Relaxed structures from a DFT study of the reaction Ru(acac)2(CO)2* → Ru(acac)2(CO)* + CO* on Ru(0001) precovered with 5.0 H per nm²

They can include metastable forms and reference structures, such as a clean host or a free molecule. Learned potentials proposed many of the starting structures, and made any amorphous part.

A slab (H8Ru100), relaxed in rev-vdW-DF2 with the first 50 atoms held:
108
Lattice="13.5531 0 0 -6.7765 11.7373 0 0 0 27.5" pbc="T T F"
Ru 0 1.565 6
Ru 2.711 1.565 6
Ru 5.421 1.565 6
Ru 8.132 1.565 6
Ru 10.842 1.565 6
Ru -1.355 3.912 6
Ru 1.355 3.912 6
Ru 4.066 3.912 6
Ru 6.777 3.912 6
Ru 9.487 3.912 6
Ru -2.711 6.26 6
Ru 0 6.26 6
Ru 2.711 6.26 6
Ru 5.421 6.26 6
Ru 8.132 6.26 6
Ru -4.066 8.607 6
Ru -1.355 8.607 6
Ru 1.355 8.607 6
Ru 4.066 8.607 6
Ru 6.776 8.607 6
Ru -5.421 10.955 6
Ru -2.711 10.955 6
Ru 0 10.955 6
Ru 2.711 10.955 6
Ru 5.421 10.955 6
Ru 1.355 0.782 8.138
Ru 4.066 0.782 8.138
Ru 6.777 0.782 8.138
Ru 9.487 0.782 8.138
Ru 12.198 0.782 8.138
Ru 0 3.13 8.138
Ru 2.711 3.13 8.138
Ru 5.421 3.13 8.138
Ru 8.132 3.13 8.138
Ru 10.843 3.13 8.138
Ru -1.355 5.477 8.138
Ru 1.355 5.477 8.138
Ru 4.066 5.477 8.138
Ru 6.777 5.477 8.138
Ru 9.487 5.477 8.138
Ru -2.711 7.825 8.138
Ru 0 7.825 8.138
Ru 2.711 7.825 8.138
Ru 5.421 7.825 8.138
Ru 8.132 7.825 8.138
Ru -4.066 10.172 8.138
Ru -1.355 10.172 8.138
Ru 1.355 10.172 8.138
Ru 4.066 10.172 8.138
Ru 6.777 10.172 8.138
Ru 0.009 1.567 10.265
Ru 2.71 1.565 10.274
Ru 5.421 1.567 10.276
Ru 8.127 1.568 10.268
Ru 10.846 1.567 10.272
Ru -1.353 3.904 10.263
Ru 1.356 3.908 10.275
Ru 4.061 3.908 10.261
Ru 6.774 3.908 10.267
Ru 9.494 3.911 10.258
Ru -2.713 6.258 10.272
Ru 0.001 6.258 10.273
Ru 2.713 6.26 10.272
Ru 5.425 6.258 10.279
Ru 8.132 6.258 10.272
Ru -4.065 8.609 10.263
Ru -1.353 8.609 10.268
Ru 1.356 8.612 10.256
Ru 4.063 8.602 10.261
Ru 6.776 8.611 10.264
Ru -0.002 10.95 10.263
Ru -5.422 10.953 10.273
Ru -2.712 10.955 10.274
Ru 2.711 10.956 10.276
Ru 5.424 10.952 10.278
Ru 1.361 0.776 12.334
Ru 4.06 0.775 12.336
Ru 6.785 0.762 12.347
Ru 9.486 0.765 12.346
Ru 12.217 0.792 12.35
Ru -0.005 3.129 12.332
Ru 2.707 3.129 12.336
Ru 5.409 3.14 12.35
Ru 1.361 5.447 12.336
Ru -1.323 5.461 12.346
Ru -4.068 10.184 12.335
Ru -1.375 10.194 12.333
Ru 6.789 10.178 12.338
Ru 8.132 3.134 12.373
Ru 10.86 3.131 12.356
Ru 4.056 5.455 12.35
Ru 6.768 5.463 12.352
Ru 9.487 5.458 12.375
Ru -2.704 7.834 12.367
Ru 0.003 7.821 12.372
Ru 2.706 7.823 12.37
Ru 5.42 7.837 12.37
Ru 8.136 7.837 12.368
Ru 1.344 10.187 12.358
Ru 4.083 10.175 12.351
H 6.772 2.336 13.424
H -4.063 7.072 13.428
H -1.328 7.052 13.435
H 4.045 7.057 13.429
H 6.774 7.074 13.423
H 1.349 8.616 13.443
H 4.076 11.736 13.428
H 9.497 3.895 13.455
